Relaxed structures: V2Pt

Films of V2Pt with (001) faces were cut to different thicknesses. Each has the bulk's composition, and bare surfaces. The in-plane lattice was held at the bulk's, and all atoms relaxed.

The (001) surface of V2Pt (Fmmm), 5.9 Å film, relaxed in r2SCAN (our DFT code):
3
Lattice="2.6534 0.0145 0 -0.0165 2.6534 0 0 0 16.91" pbc="T T F"
V 0 0 6.517
Pt 1.318 1.334 8.455
V 0 0 10.393

The (001) surface of V2Pt (Fmmm), 5.9 Å film, relaxed in PBEsol (VASP):
3
Lattice="2.6413 0.0159 0 -0.015 2.6413 0 0 0 16.91" pbc="T T F"
V 0 0 6.526
Pt 1.313 1.329 8.455
V 0 0 10.384

The (001) surface of V2Pt (Fmmm), 11.7 Å film, relaxed in r2SCAN (our DFT code):
6
Lattice="2.6534 0.0145 0 -0.0165 2.6534 0 0 0 22.7841" pbc="T T F"
V 0 0 6.477
Pt 1.318 1.334 8.403
V 0 0 10.383
V 1.318 1.334 12.401
Pt 0 0 14.381
V 1.318 1.334 16.307

The (001) surface of V2Pt (Fmmm), 11.7 Å film, relaxed in PBEsol (VASP):
6
Lattice="2.6413 0.0159 0 -0.015 2.6413 0 0 0 22.7841" pbc="T T F"
V 0 0 6.508
Pt 1.313 1.329 8.427
V 0 0 10.393
V 1.313 1.329 12.391
Pt 0 0 14.357
V 1.313 1.329 16.276

The (001) surface of V2Pt (Fmmm), 17.6 Å film, relaxed in r2SCAN (our DFT code):
9
Lattice="2.6534 0.0145 0 -0.0165 2.6534 0 0 0 28.6583" pbc="T T F"
V 0 0 6.444
Pt 1.318 1.334 8.372
V 0 0 10.352
V 1.318 1.334 12.362
Pt 0 0 14.329
V 1.318 1.334 16.296
V 0 0 18.306
Pt 1.318 1.334 20.286
V 0 0 22.215

The (001) surface of V2Pt (Fmmm), 17.6 Å film, relaxed in PBEsol (VASP):
9
Lattice="2.6413 0.0159 0 -0.015 2.6413 0 0 0 28.6583" pbc="T T F"
V 0 0 6.503
Pt 1.313 1.329 8.424
V 0 0 10.389
V 1.313 1.329 12.372
Pt 0 0 14.329
V 1.313 1.329 16.286
V 0 0 18.269
Pt 1.313 1.329 20.234
V 0 0 22.155
